Relaxed structures from a DFT study of Pd at the Σ5 (210)[001] symmetric tilt grain boundary in fcc Cu

They can include metastable forms and reference structures, such as a clean host or a free molecule. Learned potentials proposed many of the starting structures, and made any amorphous part.

A periodic cell (Cu179Pd), relaxed in r2SCAN with the first 30 atoms held:
180
Lattice="10.727 0 0 3.5757 7.9954 0 0 0 24.6857" pbc="T T T"
Cu 2.682 3.903 0
Cu 6.257 3.903 0
Cu 9.833 3.903 0
Cu 4.47 7.901 0
Cu 8.045 7.901 0
Cu 11.621 7.901 0
Cu 4.47 2.358 1.133
Cu 8.045 2.358 1.133
Cu 11.621 2.358 1.133
Cu 6.257 6.355 1.133
Cu 9.833 6.355 1.133
Cu 13.409 6.355 1.133
Cu 2.682 0.771 1.672
Cu 6.257 0.771 1.672
Cu 9.833 0.771 1.672
Cu 4.47 4.769 1.672
Cu 8.045 4.769 1.672
Cu 11.621 4.769 1.672
Cu 2.682 0.771 23.013
Cu 6.257 0.771 23.013
Cu 9.833 0.771 23.013
Cu 4.47 4.769 23.013
Cu 8.045 4.769 23.013
Cu 11.621 4.769 23.013
Cu 4.47 2.358 23.553
Cu 8.045 2.358 23.553
Cu 11.621 2.358 23.553
Cu 6.257 6.355 23.553
Cu 9.833 6.355 23.553
Cu 13.409 6.355 23.553
Cu 2.682 3.204 2.56
Cu 6.257 3.205 2.559
Cu 9.833 3.204 2.559
Cu 4.47 7.202 2.56
Cu 8.045 7.201 2.56
Cu 11.621 7.201 2.559
Cu 0.893 1.565 3.399
Cu 4.469 1.565 3.399
Cu 8.044 1.565 3.4
Cu 2.682 5.562 3.402
Cu 6.256 5.563 3.401
Cu 9.832 5.563 3.401
Cu 4.469 3.98 4.153
Cu 8.043 3.981 4.152
Cu 11.62 3.981 4.153
Cu 6.257 7.979 4.153
Cu 9.832 7.978 4.151
Cu 13.408 7.978 4.152
Cu 2.681 2.382 4.962
Cu 6.257 2.383 4.962
Cu 9.832 2.383 4.962
Cu 4.468 6.379 4.965
Cu 8.044 6.38 4.964
Cu 11.62 6.379 4.963
Cu 0.891 0.777 5.773
Cu 4.47 0.778 5.773
Cu 8.044 0.777 5.774
Cu 2.682 4.772 5.779
Cu 6.255 4.775 5.778
Cu 9.831 4.774 5.777
Cu 4.469 3.177 6.553
Cu 8.043 3.178 6.552
Cu 11.619 3.176 6.552
Cu 6.255 7.175 6.552
Cu 9.833 7.175 6.55
Cu 13.406 7.174 6.551
Cu 2.68 1.572 7.362
Cu 6.258 1.574 7.363
Cu 9.829 1.573 7.362
Cu 4.465 5.568 7.37
Cu 8.044 5.572 7.367
Cu 11.62 5.565 7.365
Cu 2.679 3.965 8.182
Cu 6.256 3.974 8.177
Cu 9.83 3.971 8.175
Cu 4.463 7.97 8.167
Cu 8.047 7.97 8.168
Cu 11.62 7.967 8.171
Cu 4.472 2.388 8.929
Cu 8.043 2.389 8.93
Cu 11.613 2.388 8.929
Cu 6.253 6.389 8.93
Cu 9.84 6.382 8.929
Cu 13.399 6.38 8.929
Cu 2.678 0.765 9.753
Cu 6.265 0.753 9.767
Cu 9.819 0.752 9.766
Cu 4.465 4.739 9.777
Cu 8.044 4.749 9.77
Cu 11.617 4.74 9.776
Cu 4.44 7.174 10.61
Cu 8.067 7.177 10.611
Cu 2.678 3.174 10.671
Cu 6.264 3.187 10.656
Cu 9.82 3.186 10.656
Cu 11.619 7.177 10.661
Cu 0.865 1.603 11.201
Cu 4.491 1.604 11.201
Cu 8.042 1.591 11.209
Cu 2.676 5.583 11.208
Cu 6.255 5.589 11.201
Cu 9.831 5.59 11.208
Pd 2.676 0.042 12.342
Cu 6.252 0.034 12.342
Cu 9.831 0.031 12.343
Cu 4.471 4.038 12.342
Cu 8.041 4.042 12.342
Cu 11.61 4.041 12.342
Cu 0.866 1.608 13.483
Cu 4.489 1.607 13.483
Cu 8.042 1.596 13.475
Cu 2.677 5.589 13.476
Cu 6.253 5.592 13.482
Cu 9.831 5.595 13.476
Cu 2.678 3.179 14.014
Cu 6.263 3.191 14.028
Cu 9.82 3.19 14.027
Cu 11.618 7.181 14.023
Cu 4.44 7.179 14.074
Cu 8.065 7.179 14.073
Cu 2.678 0.769 14.932
Cu 6.264 0.756 14.917
Cu 9.819 0.757 14.918
Cu 4.465 4.743 14.909
Cu 11.617 4.744 14.908
Cu 8.043 4.752 14.914
Cu 4.47 2.392 15.756
Cu 8.042 2.393 15.754
Cu 11.613 2.393 15.755
Cu 6.252 6.392 15.755
Cu 9.838 6.387 15.756
Cu 13.397 6.385 15.755
Cu 2.679 3.968 16.503
Cu 6.255 3.976 16.507
Cu 9.829 3.973 16.509
Cu 4.462 7.973 16.517
Cu 8.046 7.972 16.516
Cu 11.618 7.97 16.512
Cu 2.679 1.576 17.323
Cu 6.257 1.577 17.321
Cu 9.828 1.576 17.323
Cu 4.465 5.572 17.315
Cu 8.044 5.574 17.317
Cu 11.619 5.568 17.32
Cu 4.469 3.18 18.132
Cu 8.043 3.181 18.133
Cu 11.619 3.179 18.133
Cu 6.255 7.178 18.133
Cu 9.833 7.178 18.134
Cu 13.405 7.177 18.134
Cu 0.891 0.778 18.912
Cu 4.469 0.779 18.911
Cu 8.044 0.778 18.91
Cu 2.681 4.774 18.905
Cu 6.255 4.776 18.907
Cu 9.831 4.776 18.908
Cu 2.681 2.383 19.723
Cu 6.256 2.384 19.723
Cu 9.831 2.384 19.723
Cu 4.468 6.381 19.72
Cu 8.044 6.381 19.721
Cu 11.62 6.38 19.722
Cu 4.469 3.982 20.532
Cu 8.044 3.983 20.533
Cu 11.621 3.982 20.532
Cu 6.257 7.98 20.532
Cu 9.832 7.979 20.534
Cu 13.408 7.98 20.534
Cu 0.894 1.565 21.286
Cu 4.469 1.565 21.286
Cu 8.045 1.565 21.285
Cu 2.682 5.562 21.284
Cu 6.256 5.563 21.284
Cu 9.833 5.562 21.284
Cu 2.682 3.205 22.126
Cu 6.257 3.205 22.126
Cu 9.833 3.205 22.126
Cu 4.469 7.202 22.125
Cu 8.045 7.201 22.125
Cu 11.621 7.202 22.126

A periodic cell (Cu179Pd), relaxed in r2SCAN with the first 30 atoms held:
180
Lattice="10.727 0 0 3.5757 7.9954 0 0 0 24.6857" pbc="T T T"
Cu 2.682 3.903 0
Cu 6.257 3.903 0
Cu 9.833 3.903 0
Cu 4.47 7.901 0
Cu 8.045 7.901 0
Cu 11.621 7.901 0
Cu 4.47 2.358 1.133
Cu 8.045 2.358 1.133
Cu 11.621 2.358 1.133
Cu 6.257 6.355 1.133
Cu 9.833 6.355 1.133
Cu 13.409 6.355 1.133
Cu 2.682 0.771 1.672
Cu 6.257 0.771 1.672
Cu 9.833 0.771 1.672
Cu 4.47 4.769 1.672
Cu 8.045 4.769 1.672
Cu 11.621 4.769 1.672
Cu 2.682 0.771 23.013
Cu 6.257 0.771 23.013
Cu 9.833 0.771 23.013
Cu 4.47 4.769 23.013
Cu 8.045 4.769 23.013
Cu 11.621 4.769 23.013
Cu 4.47 2.358 23.553
Cu 8.045 2.358 23.553
Cu 11.621 2.358 23.553
Cu 6.257 6.355 23.553
Cu 9.833 6.355 23.553
Cu 13.409 6.355 23.553
Cu 2.681 3.201 2.56
Cu 6.258 3.202 2.561
Cu 9.833 3.201 2.562
Cu 4.469 7.198 2.56
Cu 8.045 7.199 2.561
Cu 11.621 7.199 2.56
Cu 0.891 1.56 3.4
Cu 4.469 1.561 3.4
Cu 8.046 1.56 3.401
Cu 2.679 5.556 3.401
Cu 6.258 5.558 3.401
Cu 9.832 5.557 3.403
Cu 4.468 3.973 4.153
Cu 8.047 3.973 4.156
Cu 11.618 3.973 4.155
Cu 6.255 7.972 4.152
Cu 9.834 7.972 4.153
Cu 13.407 7.97 4.153
Cu 2.678 2.374 4.962
Cu 6.259 2.374 4.963
Cu 9.831 2.371 4.968
Cu 4.467 6.369 4.963
Cu 8.046 6.371 4.963
Cu 11.62 6.37 4.963
Cu 0.888 0.765 5.777
Cu 4.468 0.766 5.771
Cu 8.046 0.764 5.78
Cu 2.677 4.762 5.778
Cu 6.258 4.761 5.776
Cu 9.832 4.759 5.786
Cu 6.253 7.16 6.548
Cu 4.468 3.164 6.55
Cu 8.048 3.159 6.559
Cu 11.614 3.16 6.559
Cu 9.835 7.161 6.55
Cu 13.406 7.161 6.553
Cu 2.679 1.558 7.358
Cu 6.256 1.556 7.362
Cu 9.83 1.554 7.381
Cu 8.045 5.55 7.362
Cu 4.468 5.552 7.362
Cu 11.616 5.553 7.367
Cu 9.83 3.946 8.198
Cu 2.677 3.954 8.177
Cu 6.257 3.952 8.174
Cu 8.041 7.944 8.157
Cu 11.618 7.95 8.182
Cu 4.468 7.951 8.175
Cu 4.467 2.372 8.925
Cu 8.031 2.362 8.943
Cu 11.629 2.366 8.941
Cu 6.254 6.363 8.925
Cu 9.826 6.365 8.925
Cu 13.41 6.365 8.927
Cu 2.703 0.729 9.746
Cu 6.224 0.719 9.756
Cu 9.834 0.708 9.787
Cu 4.47 4.727 9.767
Cu 8.031 4.748 9.771
Cu 11.624 4.751 9.777
Cu 4.481 7.15 10.647
Cu 8.022 7.172 10.65
Cu 2.68 3.179 10.656
Cu 6.251 3.168 10.656
Cu 11.62 7.149 10.657
Pd 9.829 3.132 10.8
Cu 0.976 1.512 11.208
Cu 7.96 1.508 11.209
Cu 4.459 1.589 11.206
Cu 2.696 5.588 11.206
Cu 6.247 5.575 11.21
Cu 9.815 5.639 11.218
Cu 2.696 0.031 12.349
Cu 6.224 0.035 12.347
Cu 9.837 0.065 12.335
Cu 4.465 4.044 12.343
Cu 7.978 4.097 12.382
Cu 11.677 4.111 12.378
Cu 0.891 1.647 13.466
Cu 4.463 1.618 13.475
Cu 8.043 1.642 13.466
Cu 2.698 5.637 13.476
Cu 6.234 5.626 13.481
Cu 9.83 5.622 13.484
Cu 2.691 3.219 14.036
Cu 6.238 3.212 14.04
Cu 9.83 3.223 14
Cu 4.466 7.228 14.028
Cu 8.036 7.201 14.035
Cu 11.621 7.216 14.009
Cu 2.675 0.784 14.905
Cu 6.258 0.777 14.9
Cu 9.829 0.787 14.898
Cu 4.464 4.783 14.922
Cu 8.034 4.777 14.912
Cu 11.627 4.783 14.909
Cu 8.043 2.417 15.745
Cu 11.616 2.419 15.745
Cu 4.466 2.414 15.752
Cu 6.25 6.418 15.754
Cu 9.833 6.414 15.75
Cu 13.406 6.42 15.751
Cu 0.889 0.002 16.505
Cu 2.678 3.996 16.509
Cu 6.254 3.995 16.509
Cu 9.831 3.995 16.494
Cu 8.043 7.995 16.502
Cu 11.62 7.994 16.499
Cu 2.678 1.594 17.314
Cu 6.257 1.594 17.312
Cu 9.83 1.595 17.312
Cu 4.465 5.595 17.32
Cu 8.044 5.593 17.314
Cu 11.62 5.592 17.314
Cu 4.468 3.197 18.13
Cu 8.045 3.197 18.127
Cu 11.617 3.197 18.128
Cu 6.256 7.197 18.13
Cu 9.832 7.196 18.127
Cu 13.405 7.196 18.13
Cu 0.891 0.793 18.905
Cu 4.469 0.793 18.904
Cu 8.044 0.793 18.903
Cu 2.679 4.79 18.907
Cu 6.257 4.791 18.905
Cu 9.832 4.79 18.901
Cu 2.68 2.395 19.718
Cu 6.257 2.396 19.717
Cu 9.831 2.395 19.719
Cu 4.468 6.394 19.721
Cu 8.045 6.394 19.718
Cu 11.619 6.393 19.719
Cu 4.469 3.991 20.53
Cu 8.045 3.991 20.529
Cu 11.619 3.991 20.531
Cu 6.258 7.99 20.531
Cu 9.833 7.989 20.53
Cu 13.407 7.989 20.531
Cu 0.893 1.571 21.283
Cu 4.47 1.572 21.282
Cu 8.044 1.572 21.282
Cu 2.681 5.569 21.283
Cu 6.258 5.569 21.283
Cu 9.833 5.569 21.282
Cu 2.682 3.208 22.124
Cu 6.258 3.208 22.124
Cu 9.832 3.208 22.125
Cu 4.47 7.206 22.125
Cu 8.045 7.206 22.124
Cu 11.62 7.206 22.125

A periodic cell (Cu179Pd), relaxed in r2SCAN with the first 30 atoms held:
180
Lattice="10.727 0 0 3.5757 7.9954 0 0 0 24.6857" pbc="T T T"
Cu 2.682 3.903 0
Cu 6.257 3.903 0
Cu 9.833 3.903 0
Cu 4.47 7.901 0
Cu 8.045 7.901 0
Cu 11.621 7.901 0
Cu 4.47 2.358 1.133
Cu 8.045 2.358 1.133
Cu 11.621 2.358 1.133
Cu 6.257 6.355 1.133
Cu 9.833 6.355 1.133
Cu 13.409 6.355 1.133
Cu 2.682 0.771 1.672
Cu 6.257 0.771 1.672
Cu 9.833 0.771 1.672
Cu 4.47 4.769 1.672
Cu 8.045 4.769 1.672
Cu 11.621 4.769 1.672
Cu 2.682 0.771 23.013
Cu 6.257 0.771 23.013
Cu 9.833 0.771 23.013
Cu 4.47 4.769 23.013
Cu 8.045 4.769 23.013
Cu 11.621 4.769 23.013
Cu 4.47 2.358 23.553
Cu 8.045 2.358 23.553
Cu 11.621 2.358 23.553
Cu 6.257 6.355 23.553
Cu 9.833 6.355 23.553
Cu 13.409 6.355 23.553
Cu 2.682 3.204 2.559
Cu 6.257 3.205 2.559
Cu 9.833 3.205 2.558
Cu 4.47 7.201 2.561
Cu 8.044 7.201 2.56
Cu 11.621 7.201 2.558
Cu 0.893 1.564 3.399
Cu 4.469 1.565 3.399
Cu 8.044 1.566 3.399
Cu 2.683 5.562 3.403
Cu 6.255 5.563 3.401
Cu 9.832 5.563 3.401
Cu 9.833 7.978 4.15
Cu 4.469 3.98 4.153
Cu 8.043 3.982 4.151
Cu 11.621 3.979 4.15
Cu 6.256 7.977 4.154
Cu 13.408 7.978 4.15
Cu 2.681 2.381 4.961
Cu 6.256 2.383 4.961
Cu 9.833 2.382 4.96
Cu 4.466 6.378 4.967
Cu 8.044 6.381 4.964
Cu 11.622 6.377 4.962
Cu 0.889 0.775 5.773
Cu 4.471 0.774 5.773
Cu 8.045 0.775 5.77
Cu 2.679 4.768 5.78
Cu 6.255 4.777 5.777
Cu 9.834 4.773 5.772
Cu 8.044 3.178 6.546
Cu 4.469 3.175 6.551
Cu 11.618 3.176 6.553
Cu 6.253 7.175 6.556
Cu 9.84 7.171 6.55
Cu 13.401 7.17 6.552
Cu 2.68 1.58 7.349
Cu 6.263 1.574 7.36
Cu 9.823 1.574 7.361
Cu 4.458 5.559 7.37
Cu 8.05 5.569 7.359
Cu 11.621 5.563 7.368
Cu 2.679 3.96 8.193
Cu 6.262 3.973 8.173
Cu 9.824 3.978 8.171
Cu 4.439 7.955 8.161
Cu 8.071 7.958 8.159
Cu 11.62 7.971 8.174
Cu 4.496 2.408 8.934
Cu 8.044 2.398 8.933
Cu 11.587 2.399 8.933
Cu 6.252 6.353 8.916
Cu 9.843 6.389 8.938
Cu 13.396 6.38 8.94
Pd 2.68 0.749 9.819
Cu 6.265 0.765 9.769
Cu 9.817 0.756 9.773
Cu 11.615 4.742 9.774
Cu 4.462 4.757 9.793
Cu 8.049 4.779 9.775
Cu 2.677 3.201 10.706
Cu 6.286 3.232 10.655
Cu 9.799 3.208 10.653
Cu 4.41 7.175 10.705
Cu 8.101 7.185 10.704
Cu 11.615 7.196 10.657
Cu 0.81 1.641 11.246
Cu 8.036 1.611 11.216
Cu 4.551 1.655 11.246
Cu 2.647 5.592 11.22
Cu 6.259 5.643 11.209
Cu 9.855 5.596 11.22
Cu 4.477 4.074 12.35
Cu 8.042 4.07 12.348
Cu 9.803 0.049 12.362
Cu 2.678 0.053 12.388
Cu 6.277 0.052 12.364
Cu 11.604 4.048 12.358
Cu 0.895 1.595 13.502
Cu 4.462 1.595 13.501
Cu 8.043 1.605 13.485
Cu 2.677 5.6 13.485
Cu 6.256 5.602 13.481
Cu 9.83 5.604 13.486
Cu 2.68 3.19 14.023
Cu 6.252 3.188 14.02
Cu 9.83 3.188 14.024
Cu 4.463 7.182 14.035
Cu 8.045 7.184 14.037
Cu 11.618 7.186 14.042
Cu 2.678 0.753 14.929
Cu 6.257 0.756 14.92
Cu 9.828 0.756 14.92
Cu 8.041 4.749 14.911
Cu 4.468 4.752 14.913
Cu 11.617 4.752 14.915
Cu 4.467 2.396 15.762
Cu 8.041 2.394 15.756
Cu 11.618 2.396 15.762
Cu 6.255 6.388 15.756
Cu 9.829 6.39 15.759
Cu 13.406 6.39 15.758
Cu 2.679 3.974 16.509
Cu 6.255 3.973 16.506
Cu 9.829 3.973 16.507
Cu 4.465 7.971 16.513
Cu 8.044 7.972 16.514
Cu 11.618 7.971 16.514
Cu 2.679 1.576 17.324
Cu 6.256 1.576 17.322
Cu 9.83 1.576 17.321
Cu 4.468 5.572 17.319
Cu 8.043 5.572 17.319
Cu 11.619 5.572 17.32
Cu 4.468 3.181 18.136
Cu 8.043 3.18 18.134
Cu 11.619 3.181 18.135
Cu 6.256 7.178 18.133
Cu 9.831 7.178 18.136
Cu 13.407 7.177 18.135
Cu 0.892 0.779 18.91
Cu 4.468 0.778 18.91
Cu 8.044 0.778 18.91
Cu 2.68 4.776 18.909
Cu 6.256 4.775 18.908
Cu 9.831 4.776 18.908
Cu 2.681 2.384 19.724
Cu 6.256 2.384 19.724
Cu 9.832 2.384 19.723
Cu 4.469 6.381 19.721
Cu 8.044 6.381 19.722
Cu 11.619 6.381 19.723
Cu 4.469 3.983 20.534
Cu 8.045 3.982 20.533
Cu 11.62 3.982 20.534
Cu 6.256 7.98 20.532
Cu 9.832 7.98 20.534
Cu 13.408 7.98 20.533
Cu 0.894 1.565 21.286
Cu 4.469 1.565 21.286
Cu 8.045 1.565 21.286
Cu 2.682 5.563 21.285
Cu 6.258 5.562 21.284
Cu 9.833 5.563 21.284
Cu 2.682 3.205 22.127
Cu 6.257 3.205 22.126
Cu 9.833 3.204 22.126
Cu 4.47 7.202 22.125
Cu 8.045 7.202 22.125
Cu 11.621 7.202 22.126

A periodic cell (Cu179Pd), relaxed in r2SCAN with the first 30 atoms held:
180
Lattice="10.727 0 0 3.5757 7.9954 0 0 0 24.6857" pbc="T T T"
Cu 2.682 3.903 0
Cu 6.257 3.903 0
Cu 9.833 3.903 0
Cu 4.47 7.901 0
Cu 8.045 7.901 0
Cu 11.621 7.901 0
Cu 4.47 2.358 1.133
Cu 8.045 2.358 1.133
Cu 11.621 2.358 1.133
Cu 6.257 6.355 1.133
Cu 9.833 6.355 1.133
Cu 13.409 6.355 1.133
Cu 2.682 0.771 1.672
Cu 6.257 0.771 1.672
Cu 9.833 0.771 1.672
Cu 4.47 4.769 1.672
Cu 8.045 4.769 1.672
Cu 11.621 4.769 1.672
Cu 2.682 0.771 23.013
Cu 6.257 0.771 23.013
Cu 9.833 0.771 23.013
Cu 4.47 4.769 23.013
Cu 8.045 4.769 23.013
Cu 11.621 4.769 23.013
Cu 4.47 2.358 23.553
Cu 8.045 2.358 23.553
Cu 11.621 2.358 23.553
Cu 6.257 6.355 23.553
Cu 9.833 6.355 23.553
Cu 13.409 6.355 23.553
Cu 2.684 3.205 2.557
Cu 6.257 3.205 2.558
Cu 9.831 3.204 2.557
Cu 4.47 7.204 2.561
Cu 8.044 7.203 2.559
Cu 11.622 7.201 2.561
Cu 0.893 1.566 3.403
Cu 4.472 1.565 3.399
Cu 8.043 1.563 3.399
Cu 2.684 5.565 3.4
Cu 6.256 5.565 3.401
Cu 9.83 5.562 3.398
Cu 11.62 3.984 4.141
Cu 4.472 3.982 4.153
Cu 8.041 3.981 4.151
Cu 6.257 7.982 4.154
Cu 9.832 7.975 4.152
Cu 13.407 7.978 4.157
Cu 2.687 2.382 4.958
Cu 6.258 2.381 4.963
Cu 9.825 2.382 4.958
Cu 4.471 6.384 4.965
Cu 8.043 6.381 4.962
Cu 11.618 6.376 4.965
Cu 0.891 0.779 5.783
Cu 4.478 0.774 5.775
Cu 8.035 0.771 5.777
Cu 2.686 4.778 5.772
Cu 6.258 4.775 5.776
Cu 9.824 4.778 5.772
Cu 11.617 3.193 6.509
Cu 4.477 3.178 6.554
Cu 8.036 3.178 6.554
Cu 6.26 7.175 6.552
Cu 9.83 7.171 6.56
Cu 13.404 7.168 6.556
Cu 2.708 1.565 7.347
Cu 9.801 1.56 7.349
Cu 6.256 1.573 7.377
Cu 4.478 5.57 7.368
Cu 8.034 5.577 7.37
Cu 11.615 5.569 7.372
Cu 2.709 4.004 8.167
Cu 6.257 3.969 8.187
Cu 9.798 4.005 8.169
Cu 4.47 7.938 8.173
Cu 8.044 7.974 8.185
Cu 11.614 7.967 8.189
Cu 4.459 2.396 8.945
Cu 8.051 2.39 8.946
Pd 11.616 2.4 8.949
Cu 6.261 6.385 8.942
Cu 9.822 6.398 8.945
Cu 13.406 6.392 8.94
Cu 2.697 0.735 9.806
Cu 9.812 0.732 9.812
Cu 6.251 0.764 9.781
Cu 4.47 4.759 9.787
Cu 8.039 4.752 9.788
Cu 11.614 4.804 9.799
Cu 2.692 3.204 10.711
Cu 6.252 3.198 10.666
Cu 9.815 3.195 10.716
Cu 4.472 7.188 10.669
Cu 8.047 7.191 10.673
Cu 11.605 7.193 10.683
Cu 4.475 1.607 11.223
Cu 8.026 1.606 11.223
Cu 2.684 5.619 11.222
Cu 6.257 5.609 11.221
Cu 9.817 5.605 11.225
Cu 0.894 1.58 11.278
Cu 2.684 0.044 12.364
Cu 9.825 0.048 12.364
Cu 6.248 0.052 12.358
Cu 4.473 4.055 12.355
Cu 8.03 4.051 12.356
Cu 11.618 4.059 12.357
Cu 0.891 1.596 13.524
Cu 4.466 1.599 13.489
Cu 8.04 1.599 13.488
Cu 2.677 5.594 13.488
Cu 6.255 5.598 13.488
Cu 9.829 5.596 13.488
Cu 2.681 3.187 14.027
Cu 6.252 3.188 14.031
Cu 9.828 3.187 14.025
Cu 4.465 7.182 14.031
Cu 8.044 7.184 14.033
Cu 11.615 7.183 14.031
Cu 2.686 0.753 14.924
Cu 6.254 0.754 14.919
Cu 9.822 0.754 14.924
Cu 11.617 4.749 14.917
Cu 4.467 4.753 14.917
Cu 8.041 4.752 14.918
Cu 4.467 2.395 15.758
Cu 8.041 2.394 15.757
Cu 11.618 2.398 15.772
Cu 6.255 6.391 15.759
Cu 9.83 6.39 15.758
Cu 13.404 6.391 15.757
Cu 2.68 3.975 16.51
Cu 6.254 3.975 16.511
Cu 9.829 3.974 16.511
Cu 4.467 7.973 16.509
Cu 8.045 7.971 16.513
Cu 11.616 7.971 16.512
Cu 2.681 1.576 17.323
Cu 6.255 1.576 17.322
Cu 9.829 1.576 17.323
Cu 4.467 5.574 17.321
Cu 8.043 5.573 17.321
Cu 11.619 5.572 17.32
Cu 4.468 3.181 18.136
Cu 8.043 3.181 18.135
Cu 11.619 3.182 18.14
Cu 6.255 7.179 18.135
Cu 9.832 7.177 18.135
Cu 13.407 7.179 18.134
Cu 0.892 0.779 18.908
Cu 4.469 0.779 18.91
Cu 8.043 0.778 18.91
Cu 2.68 4.777 18.909
Cu 6.256 4.777 18.91
Cu 9.831 4.776 18.91
Cu 2.681 2.384 19.724
Cu 6.256 2.384 19.724
Cu 9.831 2.384 19.723
Cu 4.468 6.382 19.723
Cu 8.044 6.382 19.723
Cu 11.62 6.381 19.722
Cu 4.469 3.983 20.534
Cu 8.044 3.983 20.534
Cu 11.62 3.983 20.536
Cu 6.257 7.981 20.533
Cu 9.833 7.98 20.533
Cu 13.408 7.98 20.534
Cu 0.894 1.565 21.285
Cu 4.469 1.565 21.285
Cu 8.045 1.565 21.285
Cu 2.682 5.563 21.285
Cu 6.257 5.563 21.285
Cu 9.833 5.563 21.285
Cu 2.682 3.205 22.126
Cu 6.257 3.205 22.126
Cu 9.832 3.205 22.126
Cu 4.47 7.203 22.126
Cu 8.045 7.202 22.126
Cu 11.621 7.202 22.126

A periodic cell (Cu180Pd), relaxed in r2SCAN with the first 30 atoms held:
181
Lattice="10.727 0 0 3.5757 7.9954 0 0 0 24.6857" pbc="T T T"
Cu 2.682 3.903 0
Cu 6.257 3.903 0
Cu 9.833 3.903 0
Cu 4.47 7.901 0
Cu 8.045 7.901 0
Cu 11.621 7.901 0
Cu 4.47 2.358 1.133
Cu 8.045 2.358 1.133
Cu 11.621 2.358 1.133
Cu 6.257 6.355 1.133
Cu 9.833 6.355 1.133
Cu 13.409 6.355 1.133
Cu 2.682 0.771 1.672
Cu 6.257 0.771 1.672
Cu 9.833 0.771 1.672
Cu 4.47 4.769 1.672
Cu 8.045 4.769 1.672
Cu 11.621 4.769 1.672
Cu 2.682 0.771 23.013
Cu 6.257 0.771 23.013
Cu 9.833 0.771 23.013
Cu 4.47 4.769 23.013
Cu 8.045 4.769 23.013
Cu 11.621 4.769 23.013
Cu 4.47 2.358 23.553
Cu 8.045 2.358 23.553
Cu 11.621 2.358 23.553
Cu 6.257 6.355 23.553
Cu 9.833 6.355 23.553
Cu 13.409 6.355 23.553
Cu 2.681 3.205 2.55
Cu 6.257 3.203 2.55
Cu 9.835 3.204 2.549
Cu 4.47 7.199 2.548
Cu 8.045 7.199 2.549
Cu 11.621 7.198 2.554
Cu 0.896 1.562 3.387
Cu 4.465 1.561 3.387
Cu 8.047 1.562 3.38
Cu 2.679 5.557 3.394
Cu 6.258 5.553 3.389
Cu 9.834 5.556 3.394
Cu 4.466 3.973 4.138
Cu 8.048 3.969 4.141
Cu 11.621 3.977 4.144
Cu 6.255 7.97 4.131
Cu 9.828 7.971 4.13
Cu 13.414 7.972 4.131
Cu 2.677 2.378 4.943
Cu 6.253 2.372 4.937
Cu 9.841 2.376 4.942
Cu 4.474 6.367 4.939
Cu 8.04 6.366 4.939
Cu 11.62 6.371 4.955
Cu 0.902 0.77 5.748
Cu 4.457 0.766 5.744
Cu 8.048 0.774 5.715
Cu 6.256 4.751 5.75
Cu 2.681 4.765 5.765
Cu 9.832 4.759 5.766
Cu 8.048 3.149 6.534
Cu 4.462 3.161 6.528
Cu 11.623 3.172 6.541
Cu 6.255 7.157 6.52
Cu 9.814 7.158 6.508
Cu 13.428 7.163 6.511
Cu 2.679 1.567 7.338
Cu 6.241 1.554 7.316
Cu 9.849 1.564 7.329
Cu 4.489 5.545 7.332
Cu 8.025 5.539 7.326
Cu 11.618 5.559 7.361
Cu 11.62 7.978 8.023
Cu 6.257 3.926 8.141
Cu 8.022 7.95 8.126
Cu 4.492 7.957 8.136
Cu 9.824 3.943 8.163
Cu 2.687 3.958 8.159
Cu 8.034 2.333 8.915
Cu 4.468 2.36 8.907
Cu 11.628 2.378 8.921
Cu 6.26 6.354 8.906
Cu 9.774 6.355 8.869
Cu 13.461 6.358 8.87
Cu 2.686 0.736 9.737
Cu 6.215 0.74 9.71
Cu 9.867 0.737 9.713
Cu 4.511 4.709 9.739
Cu 8.007 4.699 9.728
Cu 11.611 4.739 9.761
Cu 11.615 7.209 10.253
Cu 9.787 3.117 10.604
Cu 2.712 3.153 10.592
Cu 4.51 7.155 10.607
Cu 8.011 7.167 10.605
Cu 6.266 3.125 10.653
Cu 0.91 1.537 11.192
Cu 8.036 1.487 11.199
Cu 4.456 1.568 11.204
Cu 6.269 5.546 11.205
Cu 9.727 5.544 11.167
Cu 2.768 5.56 11.166
Cu 6.169 0.04 12.342
Cu 9.906 0.03 12.341
Cu 8.027 3.94 12.342
Pd 11.613 3.898 12.343
Cu 4.488 3.986 12.342
Cu 11.607 6.419 12.342
Cu 6.264 7.989 12.342
Cu 0.908 1.538 13.491
Cu 8.036 1.493 13.486
Cu 4.456 1.571 13.481
Cu 6.269 5.549 13.479
Cu 9.727 5.546 13.518
Cu 2.767 5.562 13.519
Cu 6.265 3.129 14.032
Cu 9.786 3.121 14.081
Cu 2.709 3.155 14.092
Cu 4.509 7.156 14.076
Cu 8.01 7.169 14.078
Cu 11.613 7.212 14.43
Cu 2.685 0.738 14.947
Cu 4.509 4.712 14.945
Cu 11.61 4.742 14.924
Cu 6.214 0.744 14.974
Cu 9.866 0.74 14.971
Cu 8.007 4.702 14.957
Cu 8.033 2.337 15.77
Cu 4.466 2.364 15.778
Cu 11.627 2.381 15.763
Cu 6.26 6.358 15.778
Cu 9.773 6.359 15.816
Cu 13.459 6.361 15.814
Cu 6.255 3.929 16.543
Cu 9.823 3.946 16.521
Cu 2.685 3.96 16.525
Cu 4.491 7.959 16.548
Cu 8.021 7.952 16.558
Cu 11.619 7.98 16.661
Cu 2.678 1.568 17.347
Cu 11.617 5.561 17.324
Cu 6.241 1.557 17.368
Cu 9.848 1.566 17.355
Cu 4.488 5.548 17.353
Cu 8.025 5.541 17.358
Cu 11.623 3.174 18.143
Cu 4.461 3.163 18.157
Cu 8.047 3.152 18.151
Cu 6.255 7.159 18.165
Cu 9.813 7.16 18.178
Cu 13.428 7.165 18.174
Cu 0.901 0.771 18.936
Cu 4.456 0.767 18.94
Cu 2.68 4.766 18.92
Cu 6.256 4.751 18.935
Cu 9.832 4.76 18.918
Cu 8.047 0.776 18.97
Cu 2.677 2.378 19.742
Cu 6.252 2.373 19.747
Cu 9.841 2.377 19.743
Cu 4.474 6.368 19.746
Cu 8.039 6.366 19.747
Cu 11.62 6.372 19.73
Cu 4.465 3.974 20.548
Cu 8.048 3.97 20.544
Cu 11.621 3.977 20.541
Cu 6.255 7.971 20.554
Cu 9.828 7.972 20.556
Cu 13.414 7.973 20.554
Cu 0.896 1.561 21.299
Cu 4.465 1.561 21.298
Cu 8.047 1.562 21.305
Cu 2.679 5.557 21.292
Cu 6.258 5.553 21.297
Cu 9.835 5.555 21.291
Cu 2.68 3.205 22.136
Cu 6.257 3.202 22.135
Cu 9.835 3.204 22.135
Cu 4.47 7.199 22.137
Cu 8.045 7.199 22.137
Cu 11.621 7.199 22.131
